Relaxed structures from a DFT study of these cases:
- a 2-atom Ni cluster on bare monoclinic HfO2(-111)
- a single Ni adatom on bare monoclinic HfO2(-111)
- a 3-atom Ni cluster on bare monoclinic HfO2(-111)
- a 4-atom Ni cluster on bare monoclinic HfO2(-111)
- a 5-atom Ni cluster on bare monoclinic HfO2(-111)
- a 6-atom Ni cluster on bare monoclinic HfO2(-111)

They can include metastable forms and reference structures, such as a clean host or a free molecule. Learned potentials proposed many of the starting structures, and made any amorphous part.

A slab (Hf36Ni4O72, net moment 2 μB), relaxed in PBEsol with the first 36 atoms held:
112
Lattice="11.8704 0 0 -4.9449 11.0328 0 0 0 27.3" pbc="T T F"
O 7.924 3.174 2
O 2.319 6.852 2
O -3.286 10.529 2
O 10.59 0.416 2.448
O 4.985 4.093 2.448
O -0.62 7.771 2.448
O 4.385 0.5 2.553
O -1.22 4.177 2.553
O 5.045 7.855 2.553
O 8.164 0.628 2.949
Hf 9.442 2.306 2.904
O 2.559 4.306 2.949
Hf 3.837 5.984 2.904
O -3.046 7.983 2.949
Hf -1.768 9.662 2.904
O 1.771 1.988 3.136
O 8.036 5.665 3.136
O 2.431 9.343 3.136
Hf 3.79 2.556 3.16
Hf -1.815 6.234 3.16
Hf 4.451 9.911 3.16
Hf 6.25 0.095 3.445
Hf 0.579 0.316 3.425
Hf 0.645 3.772 3.445
Hf 6.844 3.994 3.425
Hf 6.91 7.45 3.445
Hf 1.239 7.671 3.425
O 5.826 2.098 3.943
O 0.221 5.776 3.943
O 6.486 9.454 3.943
O -0.571 2.208 4.154
O 5.695 5.886 4.154
O 0.09 9.564 4.154
O 8.513 3.06 4.492
O 2.908 6.738 4.492
O -2.697 10.416 4.492
O 3.736 2.886 5.132
O -1.882 6.572 5.121
O 4.397 10.238 5.134
O 6.64 0.179 5.495
O 1.023 3.826 5.497
O 7.292 7.546 5.495
O 0.24 0.27 5.729
O 6.493 3.938 5.735
O 0.884 7.631 5.719
Hf 5.487 2.016 6.026
Hf -0.13 5.7 6.031
Hf 6.148 9.375 6.026
O 4.209 0.429 6.175
O -1.388 4.096 6.229
O 4.881 7.786 6.211
Hf -0.285 2.236 6.285
Hf 5.986 5.926 6.288
Hf 0.374 9.597 6.272
O 9.625 1.672 6.543
Hf 8.527 3.537 6.495
Hf 2.927 7.202 6.484
Hf -2.671 10.901 6.501
O 4.054 5.343 6.58
O -1.565 9.045 6.595
Hf 8.378 0.085 6.738
Hf 2.774 3.763 6.738
Hf -2.837 7.44 6.743
O 8.012 5.522 7.046
O 2.431 9.185 7.04
O 1.756 1.845 7.095
O 1.638 5.598 7.181
O 7.213 1.904 7.285
O -3.988 9.29 7.286
O 4.528 2.857 7.649
O -1.143 6.57 7.595
O 5.202 10.272 7.642
O -0.324 2.565 8.326
O 5.982 6.376 8.313
O 0.448 10.154 8.276
O 8.792 3.55 8.606
O 3.26 7.248 8.624
O -2.37 10.931 8.632
O 2.462 3.697 8.827
O -3.193 7.361 8.846
O 3.101 11.024 8.835
Hf 7.598 1.981 9.336
Hf 1.999 5.699 9.306
O 0.787 7.502 9.293
Hf 2.142 9.107 9.28
Hf -3.594 9.382 9.334
Hf 1.413 1.824 9.372
Hf 7.626 5.459 9.352
O -0.006 5.091 9.461
Hf 4.482 3.165 9.62
Hf -1.203 6.878 9.603
Hf 5.156 10.598 9.608
O 6.485 3.752 9.667
O 0.26 0.156 9.782
Hf -1.286 3.462 9.845
O 6.365 8.856 9.819
O 5.724 1.404 9.93
Hf 5.068 7.182 9.927
Hf -0.522 10.755 9.871
O 9.467 1.613 10.243
O -1.755 8.962 10.222
O 3.272 1.658 10.328
O 4.037 5.204 10.257
O -2.365 5.315 10.315
O 3.966 9.091 10.31
O 0.407 2.888 10.815
O 6.616 6.308 10.794
O 0.929 9.675 10.789
Ni 0.625 4.965 11.341
Ni 1.098 7.357 11.257
Ni 2.899 5.802 11.621
Ni 1.31 6.172 13.154

A slab (Hf36Ni4O72, net moment 2 μB), relaxed in rev-vdW-DF2 with the first 36 atoms held:
112
Lattice="11.8704 0 0 -4.9449 11.0328 0 0 0 27.3" pbc="T T F"
O 7.924 3.174 2
O 2.319 6.852 2
O -3.286 10.529 2
O 10.59 0.416 2.448
O 4.985 4.093 2.448
O -0.62 7.771 2.448
O 4.385 0.5 2.553
O -1.22 4.177 2.553
O 5.045 7.855 2.553
O 8.164 0.628 2.949
Hf 9.442 2.306 2.904
O 2.559 4.306 2.949
Hf 3.837 5.984 2.904
O -3.046 7.983 2.949
Hf -1.768 9.662 2.904
O 1.771 1.988 3.136
O 8.036 5.665 3.136
O 2.431 9.343 3.136
Hf 3.79 2.556 3.16
Hf -1.815 6.234 3.16
Hf 4.451 9.911 3.16
Hf 6.25 0.095 3.445
Hf 0.579 0.316 3.425
Hf 0.645 3.772 3.445
Hf 6.844 3.994 3.425
Hf 6.91 7.45 3.445
Hf 1.239 7.671 3.425
O 5.826 2.098 3.943
O 0.221 5.776 3.943
O 6.486 9.454 3.943
O -0.571 2.208 4.154
O 5.695 5.886 4.154
O 0.09 9.564 4.154
O 8.513 3.06 4.492
O 2.908 6.738 4.492
O -2.697 10.416 4.492
O 3.733 2.893 5.147
O -1.883 6.575 5.136
O 4.394 10.239 5.148
O 6.644 0.18 5.509
O 1.029 3.831 5.512
O 7.297 7.546 5.51
O 0.236 0.266 5.749
O 0.881 7.627 5.742
O 6.488 3.935 5.756
Hf 5.487 2.019 6.047
Hf 6.148 9.377 6.048
Hf -0.127 5.703 6.053
O 4.207 0.428 6.196
O 4.878 7.784 6.236
Hf -0.285 2.236 6.308
O -1.388 4.095 6.253
Hf 5.986 5.926 6.314
Hf 0.374 9.598 6.296
Hf 8.524 3.531 6.516
Hf 2.925 7.193 6.509
Hf -2.674 10.895 6.522
O 9.624 1.666 6.564
O 4.052 5.337 6.602
O -1.566 9.038 6.617
Hf 8.376 0.076 6.765
Hf 2.769 3.753 6.771
Hf -2.839 7.43 6.771
O 1.757 1.84 7.117
O 8.015 5.517 7.073
O 2.429 9.181 7.073
O 1.628 5.593 7.236
O 7.206 1.899 7.323
O -3.995 9.283 7.324
O -1.138 6.561 7.638
O 4.531 2.85 7.691
O 5.209 10.271 7.684
O 0.435 10.145 8.319
O -0.332 2.547 8.368
O 5.981 6.368 8.355
O 8.802 3.543 8.64
O 3.257 7.245 8.669
O -2.371 10.928 8.668
O 2.454 3.687 8.878
O -3.194 7.352 8.891
O 3.1 11.019 8.877
Hf 2.135 9.107 9.333
Hf 1.411 1.813 9.429
Hf 7.596 1.975 9.388
Hf 7.626 5.456 9.409
Hf 1.995 5.691 9.377
O 0.782 7.499 9.364
Hf -3.598 9.376 9.386
O -0.008 5.082 9.537
Hf 4.48 3.159 9.676
O 6.485 3.749 9.722
Hf -1.207 6.873 9.66
Hf 5.15 10.591 9.667
O 0.256 0.146 9.846
Hf -1.289 3.449 9.904
O 6.359 8.839 9.859
Hf -0.528 10.753 9.933
O 5.722 1.396 9.983
Hf 5.061 7.173 9.985
O 9.457 1.606 10.318
O 4.036 5.193 10.307
O -1.762 8.955 10.297
O 3.265 1.649 10.406
O -2.369 5.306 10.393
O 3.954 9.084 10.387
O 0.398 2.855 10.881
O 6.622 6.309 10.863
O 0.941 9.697 10.855
Ni 0.633 4.957 11.449
Ni 1.092 7.364 11.369
Ni 2.918 5.798 11.721
Ni 1.334 6.17 13.285

A slab (Hf36Ni5O72, net moment 4 μB), relaxed in r2SCAN+rVV10 with the first 36 atoms held:
113
Lattice="11.8704 0 0 -4.9449 11.0328 0 0 0 27.3" pbc="T T F"
O 7.924 3.174 2
O 2.319 6.852 2
O -3.286 10.529 2
O 10.59 0.416 2.448
O 4.985 4.093 2.448
O -0.62 7.771 2.448
O 4.385 0.5 2.553
O -1.22 4.177 2.553
O 5.045 7.855 2.553
O 8.164 0.628 2.949
Hf 9.442 2.306 2.904
O 2.559 4.306 2.949
Hf 3.837 5.984 2.904
O -3.046 7.983 2.949
Hf -1.768 9.662 2.904
O 1.771 1.988 3.136
O 8.036 5.665 3.136
O 2.431 9.343 3.136
Hf 3.79 2.556 3.16
Hf -1.815 6.234 3.16
Hf 4.451 9.911 3.16
Hf 6.25 0.095 3.445
Hf 0.579 0.316 3.425
Hf 0.645 3.772 3.445
Hf 6.844 3.994 3.425
Hf 6.91 7.45 3.445
Hf 1.239 7.671 3.425
O 5.826 2.098 3.943
O 0.221 5.776 3.943
O 6.486 9.454 3.943
O -0.571 2.208 4.154
O 5.695 5.886 4.154
O 0.09 9.564 4.154
O 8.513 3.06 4.492
O 2.908 6.738 4.492
O -2.697 10.416 4.492
O 3.741 2.899 5.138
O -1.864 6.588 5.132
O 4.39 10.271 5.116
O 6.637 0.19 5.498
O 1.036 3.861 5.497
O 7.298 7.515 5.498
O 0.222 0.275 5.721
O 6.5 3.948 5.735
O 0.892 7.618 5.74
Hf 5.482 2.018 6.038
Hf -0.121 5.704 6.024
Hf 6.149 9.392 6.052
O 4.215 0.434 6.198
O -1.403 4.114 6.155
O 4.88 7.773 6.19
Hf -0.292 2.24 6.268
Hf 5.979 5.925 6.271
Hf 0.386 9.609 6.285
Hf 8.538 3.543 6.476
Hf 2.938 7.219 6.491
Hf -2.682 10.87 6.503
O 9.643 1.695 6.612
O 4.036 5.347 6.569
O -1.537 9.029 6.587
Hf 8.381 0.075 6.747
Hf 2.773 3.761 6.741
Hf -2.839 7.476 6.756
O 1.769 1.841 7.032
O 2.428 9.194 7.049
O 8.032 5.529 7.069
O -3.962 9.277 7.224
O 7.213 1.935 7.297
O 1.621 5.59 7.292
O -1.087 6.535 7.644
O 5.084 10.199 7.591
O 4.523 2.89 7.673
O -0.216 2.869 8.248
O 5.988 6.33 8.307
O 0.45 10.117 8.288
O 8.809 3.609 8.609
O 3.262 7.232 8.609
O -2.316 10.953 8.623
O -3.16 7.409 8.847
O 8.063 0.047 8.881
O 2.445 3.659 8.856
O 0.116 0.187 9.005
Hf 1.409 1.736 9.22
Hf 7.593 2.04 9.341
Hf 7.714 5.477 9.268
Hf 2.026 5.675 9.333
Hf 2.083 9.155 9.345
Hf -3.638 9.448 9.446
O 6.279 8.826 9.532
Hf 4.463 3.248 9.645
Hf -1.091 6.883 9.596
O 0.931 7.454 9.603
Hf 5.135 10.599 9.625
O 6.483 3.854 9.683
Hf -1.228 3.527 9.809
Hf 5.038 7.208 9.829
O 5.677 1.527 9.873
O 0.139 5.134 9.925
Hf -0.496 10.846 9.909
O -1.438 8.879 10.097
O 3.897 5.287 10.237
O 9.458 1.731 10.262
O -2.332 5.353 10.297
O 3.935 9.012 10.329
O 3.209 1.705 10.472
O 0.239 2.494 10.773
O 6.686 6.417 10.822
O 1.05 9.988 10.787
Ni 2.09 0.416 11.502
Ni -0.397 0.929 11.653
Ni 7.709 7.672 11.762
Ni -2.366 9.139 11.763
Ni 7.349 9.907 11.939

A slab (Hf36Ni5O72, net moment 4 μB), relaxed in r2SCAN+rVV10 with the first 36 atoms held:
113
Lattice="11.8704 0 0 -4.9449 11.0328 0 0 0 27.3" pbc="T T F"
O 7.924 3.174 2
O 2.319 6.852 2
O -3.286 10.529 2
O 10.59 0.416 2.448
O 4.985 4.093 2.448
O -0.62 7.771 2.448
O 4.385 0.5 2.553
O -1.22 4.177 2.553
O 5.045 7.855 2.553
O 8.164 0.628 2.949
Hf 9.442 2.306 2.904
O 2.559 4.306 2.949
Hf 3.837 5.984 2.904
O -3.046 7.983 2.949
Hf -1.768 9.662 2.904
O 1.771 1.988 3.136
O 8.036 5.665 3.136
O 2.431 9.343 3.136
Hf 3.79 2.556 3.16
Hf -1.815 6.234 3.16
Hf 4.451 9.911 3.16
Hf 6.25 0.095 3.445
Hf 0.579 0.316 3.425
Hf 0.645 3.772 3.445
Hf 6.844 3.994 3.425
Hf 6.91 7.45 3.445
Hf 1.239 7.671 3.425
O 5.826 2.098 3.943
O 0.221 5.776 3.943
O 6.486 9.454 3.943
O -0.571 2.208 4.154
O 5.695 5.886 4.154
O 0.09 9.564 4.154
O 8.513 3.06 4.492
O 2.908 6.738 4.492
O -2.697 10.416 4.492
O 3.738 2.883 5.129
O -1.891 6.551 5.118
O 4.389 10.217 5.14
O 6.64 0.172 5.504
O 1.024 3.83 5.501
O 7.283 7.54 5.493
O 0.233 0.26 5.732
O 6.498 3.936 5.734
O 0.888 7.629 5.72
Hf 5.492 2.023 6.026
Hf 6.141 9.373 6.036
Hf -0.119 5.709 6.053
O 4.221 0.431 6.211
Hf -0.288 2.227 6.283
O -1.372 4.094 6.271
Hf 5.986 5.914 6.295
O 4.892 7.779 6.276
Hf 0.369 9.586 6.272
O 9.62 1.665 6.528
Hf 8.54 3.533 6.494
Hf 2.932 7.191 6.512
O -1.589 9.055 6.547
Hf -2.667 10.89 6.482
O 4.052 5.341 6.551
Hf 8.376 0.07 6.745
Hf 2.77 3.775 6.734
Hf -2.843 7.436 6.728
O 8.024 5.516 7.045
O 1.775 1.838 7.058
O 2.422 9.173 7.066
O 1.651 5.612 7.209
O 7.231 1.919 7.292
O -4 9.272 7.291
O 4.535 2.886 7.626
O -1.118 6.675 7.557
O 5.205 10.286 7.654
O -0.327 2.426 8.337
O 5.963 6.257 8.344
O 0.387 10.036 8.294
O 8.839 3.578 8.637
O -2.433 10.927 8.619
O 3.211 7.219 8.69
O 2.426 3.65 8.815
O 3.094 11.005 8.837
O -3.212 7.324 8.853
O -0.091 5.05 9.195
Hf 1.455 1.736 9.29
Hf 7.626 1.979 9.34
Hf 2.064 9.106 9.328
Hf -3.642 9.353 9.337
Hf 7.625 5.435 9.365
Hf 1.923 5.629 9.396
O 0.763 7.472 9.522
Hf 4.502 3.139 9.594
Hf -1.203 6.913 9.583
Hf 5.141 10.607 9.63
O 6.521 3.727 9.711
O 0.246 0.103 9.825
O 5.724 1.399 9.815
Hf -1.2 3.481 9.821
O 6.288 8.803 9.768
Hf -0.539 10.777 9.884
Hf 5.049 7.107 9.967
O 9.486 1.585 10.243
O 4.043 5.091 10.211
O -1.778 8.975 10.197
O 3.285 1.63 10.327
O -2.355 5.312 10.47
O 3.897 9.161 10.478
O 0.483 2.795 10.798
O 6.628 6.29 10.817
O 0.968 9.888 10.795
Ni 1 6.808 11.48
Ni 0.921 4.415 11.701
Ni 3.046 5.698 11.744
Ni 3.039 7.985 11.754
Ni -1.024 5.655 11.894

A slab (Hf36Ni5O72, net moment 2 μB), relaxed in r2SCAN+rVV10 with the first 36 atoms held:
113
Lattice="11.8704 0 0 -4.9449 11.0328 0 0 0 27.3" pbc="T T F"
O 7.924 3.174 2
O 2.319 6.852 2
O -3.286 10.529 2
O 10.59 0.416 2.448
O 4.985 4.093 2.448
O -0.62 7.771 2.448
O 4.385 0.5 2.553
O -1.22 4.177 2.553
O 5.045 7.855 2.553
O 8.164 0.628 2.949
Hf 9.442 2.306 2.904
O 2.559 4.306 2.949
Hf 3.837 5.984 2.904
O -3.046 7.983 2.949
Hf -1.768 9.662 2.904
O 1.771 1.988 3.136
O 8.036 5.665 3.136
O 2.431 9.343 3.136
Hf 3.79 2.556 3.16
Hf -1.815 6.234 3.16
Hf 4.451 9.911 3.16
Hf 6.25 0.095 3.445
Hf 0.579 0.316 3.425
Hf 0.645 3.772 3.445
Hf 6.844 3.994 3.425
Hf 6.91 7.45 3.445
Hf 1.239 7.671 3.425
O 5.826 2.098 3.943
O 0.221 5.776 3.943
O 6.486 9.454 3.943
O -0.571 2.208 4.154
O 5.695 5.886 4.154
O 0.09 9.564 4.154
O 8.513 3.06 4.492
O 2.908 6.738 4.492
O -2.697 10.416 4.492
O 3.746 2.924 5.121
O -1.864 6.58 5.13
O 4.398 10.264 5.133
O 6.642 0.172 5.496
O 1.034 3.864 5.499
O 7.299 7.537 5.494
O 0.227 0.267 5.737
O 6.491 3.95 5.728
O 0.893 7.629 5.732
Hf 5.492 2.029 6.045
Hf -0.12 5.7 6.03
Hf 6.144 9.383 6.024
O 4.21 0.426 6.142
O -1.388 4.109 6.195
O 4.867 7.787 6.163
Hf -0.283 2.251 6.292
Hf 5.978 5.919 6.278
Hf 0.377 9.61 6.267
Hf 8.535 3.529 6.5
Hf 2.934 7.233 6.491
Hf -2.666 10.905 6.487
O 9.655 1.677 6.598
O 4.051 5.358 6.628
O -1.559 9.032 6.596
Hf 2.778 3.749 6.737
Hf -2.835 7.445 6.728
Hf 8.366 0.102 6.755
O 1.766 1.844 7.032
O 8.035 5.52 7.04
O 2.417 9.21 7.063
O 7.24 1.926 7.242
O 1.614 5.614 7.273
O -3.99 9.279 7.273
O 4.44 2.792 7.633
O -1.091 6.562 7.643
O 5.173 10.212 7.644
O -0.242 2.705 8.306
O 6.063 6.535 8.269
O 0.417 10.173 8.271
O 3.232 7.268 8.609
O -2.372 10.927 8.6
O 8.922 3.633 8.653
O 2.43 3.712 8.84
O -3.167 7.367 8.822
O 8.055 0.065 8.858
O 6.409 3.867 9.083
Hf 1.435 1.78 9.318
Hf 7.697 5.448 9.264
Hf 1.989 5.711 9.31
Hf 2.071 9.212 9.342
Hf -3.592 9.363 9.316
Hf 7.672 2.097 9.387
O 0.253 0.094 9.622
Hf 4.461 3.294 9.618
Hf -1.118 6.973 9.6
O 0.884 7.529 9.588
Hf 5.172 10.541 9.604
Hf 5.022 7.182 9.819
O 5.716 1.546 9.902
O 0.082 5.207 9.873
O 6.397 8.791 9.914
Hf -0.555 10.863 9.857
Hf -1.112 3.491 9.967
O 9.699 1.487 10.191
O 3.844 5.339 10.205
O -1.715 8.994 10.208
O 3.289 1.682 10.288
O 3.931 9.033 10.312
O -2.354 5.551 10.437
O 0.433 2.618 10.788
O 6.454 6.131 10.804
O 0.982 10.014 10.771
Ni 6.361 2.19 11.598
Ni 8.769 2.096 11.71
Ni 8.81 4.371 11.708
Ni 6.483 4.474 11.687
Ni 7.543 3.211 13.247

A slab (Hf36Ni5O72, net moment 4 μB), relaxed in r2SCAN+rVV10 with the first 36 atoms held:
113
Lattice="11.8704 0 0 -4.9449 11.0328 0 0 0 27.3" pbc="T T F"
O 7.924 3.174 2
O 2.319 6.852 2
O -3.286 10.529 2
O 10.59 0.416 2.448
O 4.985 4.093 2.448
O -0.62 7.771 2.448
O 4.385 0.5 2.553
O -1.22 4.177 2.553
O 5.045 7.855 2.553
O 8.164 0.628 2.949
Hf 9.442 2.306 2.904
O 2.559 4.306 2.949
Hf 3.837 5.984 2.904
O -3.046 7.983 2.949
Hf -1.768 9.662 2.904
O 1.771 1.988 3.136
O 8.036 5.665 3.136
O 2.431 9.343 3.136
Hf 3.79 2.556 3.16
Hf -1.815 6.234 3.16
Hf 4.451 9.911 3.16
Hf 6.25 0.095 3.445
Hf 0.579 0.316 3.425
Hf 0.645 3.772 3.445
Hf 6.844 3.994 3.425
Hf 6.91 7.45 3.445
Hf 1.239 7.671 3.425
O 5.826 2.098 3.943
O 0.221 5.776 3.943
O 6.486 9.454 3.943
O -0.571 2.208 4.154
O 5.695 5.886 4.154
O 0.09 9.564 4.154
O 8.513 3.06 4.492
O 2.908 6.738 4.492
O -2.697 10.416 4.492
O 3.745 2.902 5.138
O -1.862 6.591 5.132
O 4.389 10.275 5.113
O 6.637 0.191 5.499
O 1.036 3.861 5.497
O 7.298 7.51 5.497
O 0.223 0.277 5.719
O 6.504 3.949 5.737
O 0.895 7.62 5.74
Hf 5.484 2.016 6.04
Hf -0.121 5.705 6.024
Hf 6.149 9.391 6.05
O 4.215 0.435 6.196
O -1.404 4.116 6.15
O 4.88 7.773 6.19
Hf -0.292 2.239 6.267
Hf 5.98 5.923 6.27
Hf 0.385 9.609 6.284
Hf 8.54 3.545 6.478
Hf 2.939 7.221 6.491
Hf -2.683 10.87 6.503
O 9.645 1.697 6.616
O 4.036 5.346 6.564
O -1.534 9.028 6.589
Hf 8.382 0.077 6.745
Hf 2.774 3.762 6.738
Hf -2.839 7.477 6.756
O 1.772 1.84 7.03
O 8.038 5.529 7.074
O 2.425 9.197 7.059
O -3.96 9.275 7.213
O 7.214 1.937 7.305
O 1.622 5.59 7.29
O -1.085 6.534 7.647
O 5.077 10.195 7.578
O 4.523 2.885 7.674
O -0.213 2.882 8.245
O 5.992 6.323 8.305
O 0.449 10.131 8.289
O 8.816 3.607 8.613
O 3.267 7.227 8.605
O -2.317 10.942 8.623
O -3.152 7.42 8.849
O 8.074 0.053 8.888
O 2.447 3.659 8.854
O 0.111 0.192 8.983
Hf 1.411 1.735 9.213
Hf 7.721 5.478 9.27
Hf 2.028 5.672 9.331
Hf 2.089 9.159 9.346
Hf 7.6 2.042 9.352
Hf -3.65 9.455 9.445
O 6.272 8.816 9.502
Hf 4.469 3.248 9.643
Hf -1.086 6.895 9.598
O 0.935 7.46 9.586
Hf 5.138 10.584 9.62
O 6.489 3.856 9.68
Hf -1.218 3.537 9.81
Hf 5.034 7.199 9.824
O 5.683 1.532 9.879
O 0.146 5.144 9.938
Hf -0.495 10.843 9.908
O -1.431 8.883 10.137
O 3.897 5.284 10.239
O 9.472 1.746 10.295
O -2.324 5.361 10.295
O 3.934 9.001 10.329
O 3.21 1.698 10.464
O 0.251 2.494 10.768
O 6.686 6.419 10.82
O 1.058 9.993 10.786
Ni 2.021 0.452 11.494
Ni 11.346 0.946 11.594
Ni 7.659 7.706 11.759
Ni -2.426 9.171 11.759
Ni 7.282 9.942 11.909

A slab (Hf36Ni5O72, net moment 4 μB), relaxed in r2SCAN+rVV10 with the first 36 atoms held:
113
Lattice="11.8704 0 0 -4.9449 11.0328 0 0 0 27.3" pbc="T T F"
O 7.924 3.174 2
O 2.319 6.852 2
O -3.286 10.529 2
O 10.59 0.416 2.448
O 4.985 4.093 2.448
O -0.62 7.771 2.448
O 4.385 0.5 2.553
O -1.22 4.177 2.553
O 5.045 7.855 2.553
O 8.164 0.628 2.949
Hf 9.442 2.306 2.904
O 2.559 4.306 2.949
Hf 3.837 5.984 2.904
O -3.046 7.983 2.949
Hf -1.768 9.662 2.904
O 1.771 1.988 3.136
O 8.036 5.665 3.136
O 2.431 9.343 3.136
Hf 3.79 2.556 3.16
Hf -1.815 6.234 3.16
Hf 4.451 9.911 3.16
Hf 6.25 0.095 3.445
Hf 0.579 0.316 3.425
Hf 0.645 3.772 3.445
Hf 6.844 3.994 3.425
Hf 6.91 7.45 3.445
Hf 1.239 7.671 3.425
O 5.826 2.098 3.943
O 0.221 5.776 3.943
O 6.486 9.454 3.943
O -0.571 2.208 4.154
O 5.695 5.886 4.154
O 0.09 9.564 4.154
O 8.513 3.06 4.492
O 2.908 6.738 4.492
O -2.697 10.416 4.492
O 3.734 2.88 5.129
O -1.881 6.556 5.123
O 4.387 10.216 5.14
O 6.635 0.172 5.501
O 1.024 3.833 5.5
O 7.284 7.538 5.495
O 0.229 0.258 5.728
O 6.496 3.933 5.736
O 0.886 7.628 5.717
Hf 5.49 2.018 6.026
Hf -0.116 5.708 6.046
Hf 6.14 9.374 6.037
O 4.221 0.427 6.23
Hf -0.288 2.224 6.284
O -1.368 4.096 6.28
Hf 5.991 5.91 6.293
O 4.889 7.78 6.28
Hf 0.369 9.585 6.279
O 9.622 1.66 6.527
Hf 8.541 3.526 6.488
Hf 2.925 7.201 6.507
O -1.591 9.048 6.541
Hf -2.673 10.889 6.486
O 4.051 5.347 6.564
Hf 8.369 0.063 6.748
Hf 2.768 3.774 6.734
Hf -2.844 7.438 6.733
O 8.057 5.505 7.028
O 1.758 1.832 7.062
O 2.412 9.181 7.062
O 1.644 5.616 7.212
O 7.225 1.91 7.286
O -3.998 9.274 7.288
O 4.529 2.884 7.621
O -1.099 6.674 7.585
O 5.201 10.288 7.656
O -0.332 2.463 8.342
O 6.039 6.273 8.317
O 0.364 9.979 8.316
O 8.812 3.558 8.624
O -2.441 10.925 8.624
O 3.189 7.26 8.684
O 2.405 3.622 8.804
O -3.202 7.329 8.846
O 3.083 11 8.841
Hf 1.438 1.749 9.319
Hf 7.611 1.969 9.338
O -0.058 5.07 9.297
Hf -3.631 9.352 9.342
Hf 7.659 5.402 9.356
Hf 1.973 5.616 9.396
Hf 2.039 9.11 9.386
Hf 4.49 3.13 9.586
Hf -1.204 6.853 9.585
Hf 5.136 10.615 9.63
O 6.519 3.72 9.741
O 0.775 7.452 9.701
O 6.298 8.812 9.742
O 0.239 0.114 9.838
O 5.7 1.388 9.767
Hf -1.219 3.495 9.819
Hf 5.028 7.165 9.861
Hf -0.562 10.77 9.893
O 4.076 5.131 9.986
O 9.478 1.59 10.244
O -1.787 8.958 10.228
O 3.267 1.622 10.337
O -2.337 5.311 10.359
O 3.891 9.154 10.45
O 0.454 2.86 10.826
O 0.955 9.931 10.821
O 6.667 6.268 10.859
Ni 1.345 6.786 11.517
Ni 1.273 4.402 11.688
Ni 3.323 5.608 11.736
Ni 3.456 7.875 11.913
Ni 5.402 6.487 12.269

A slab (Hf36Ni5O72, net moment 2 μB), relaxed in r2SCAN+rVV10 with the first 36 atoms held:
113
Lattice="11.8704 0 0 -4.9449 11.0328 0 0 0 27.3" pbc="T T F"
O 7.924 3.174 2
O 2.319 6.852 2
O -3.286 10.529 2
O 10.59 0.416 2.448
O 4.985 4.093 2.448
O -0.62 7.771 2.448
O 4.385 0.5 2.553
O -1.22 4.177 2.553
O 5.045 7.855 2.553
O 8.164 0.628 2.949
Hf 9.442 2.306 2.904
O 2.559 4.306 2.949
Hf 3.837 5.984 2.904
O -3.046 7.983 2.949
Hf -1.768 9.662 2.904
O 1.771 1.988 3.136
O 8.036 5.665 3.136
O 2.431 9.343 3.136
Hf 3.79 2.556 3.16
Hf -1.815 6.234 3.16
Hf 4.451 9.911 3.16
Hf 6.25 0.095 3.445
Hf 0.579 0.316 3.425
Hf 0.645 3.772 3.445
Hf 6.844 3.994 3.425
Hf 6.91 7.45 3.445
Hf 1.239 7.671 3.425
O 5.826 2.098 3.943
O 0.221 5.776 3.943
O 6.486 9.454 3.943
O -0.571 2.208 4.154
O 5.695 5.886 4.154
O 0.09 9.564 4.154
O 8.513 3.06 4.492
O 2.908 6.738 4.492
O -2.697 10.416 4.492
O 3.74 2.913 5.123
O -1.863 6.572 5.127
O 4.398 10.265 5.134
O 6.64 0.171 5.5
O 1.034 3.86 5.5
O 7.299 7.538 5.492
O 0.226 0.266 5.736
O 6.489 3.949 5.731
O 0.893 7.626 5.733
Hf 5.49 2.03 6.048
Hf -0.116 5.697 6.031
Hf 6.142 9.383 6.026
O 4.215 0.425 6.171
O -1.385 4.107 6.205
O 4.868 7.787 6.161
Hf -0.283 2.247 6.295
Hf 5.975 5.92 6.27
Hf 0.38 9.603 6.27
Hf 8.538 3.523 6.5
Hf 2.936 7.229 6.496
Hf -2.668 10.901 6.488
O 9.651 1.673 6.594
O 4.049 5.355 6.614
O -1.565 9.03 6.575
Hf 2.779 3.748 6.741
Hf -2.831 7.448 6.716
Hf 8.367 0.097 6.758
O 1.764 1.84 7.037
O 8.036 5.515 7.027
O 2.423 9.205 7.065
O 7.235 1.933 7.248
O 1.617 5.607 7.275
O -3.993 9.277 7.273
O 4.455 2.821 7.636
O -1.083 6.571 7.639
O 5.175 10.212 7.65
O -0.261 2.677 8.314
O 6.062 6.513 8.261
O 0.394 10.088 8.283
O 3.235 7.253 8.612
O -2.383 10.915 8.601
O 8.896 3.639 8.662
O 2.411 3.691 8.844
O -3.16 7.367 8.806
O 8.05 0.042 8.858
O 6.382 3.865 9.231
Hf 7.733 5.479 9.246
Hf 1.412 1.763 9.326
Hf 1.988 5.701 9.316
Hf -3.601 9.352 9.32
Hf 7.654 2.069 9.394
Hf 2.08 9.192 9.357
O 0.241 0.078 9.641
Hf 4.408 3.25 9.641
Hf -1.104 6.974 9.6
O 0.899 7.51 9.637
Hf 5.16 10.524 9.615
O 5.681 1.476 9.813
O 0.07 5.188 9.847
Hf 5.046 7.129 9.842
O 6.395 8.769 9.912
Hf -0.566 10.831 9.858
Hf -1.13 3.478 9.974
O 9.679 1.485 10.198
O 3.826 5.319 10.214
O -1.728 8.977 10.22
O 3.26 1.651 10.317
O 3.936 9.011 10.323
O -2.347 5.591 10.46
O 0.414 2.61 10.795
O 6.497 6.074 10.778
O 0.99 10.015 10.786
Ni 6.585 4.088 11.234
Ni 6.385 1.863 11.606
Ni 8.726 2.164 11.691
Ni 8.85 4.44 11.774
Ni 7.409 3.244 13.184
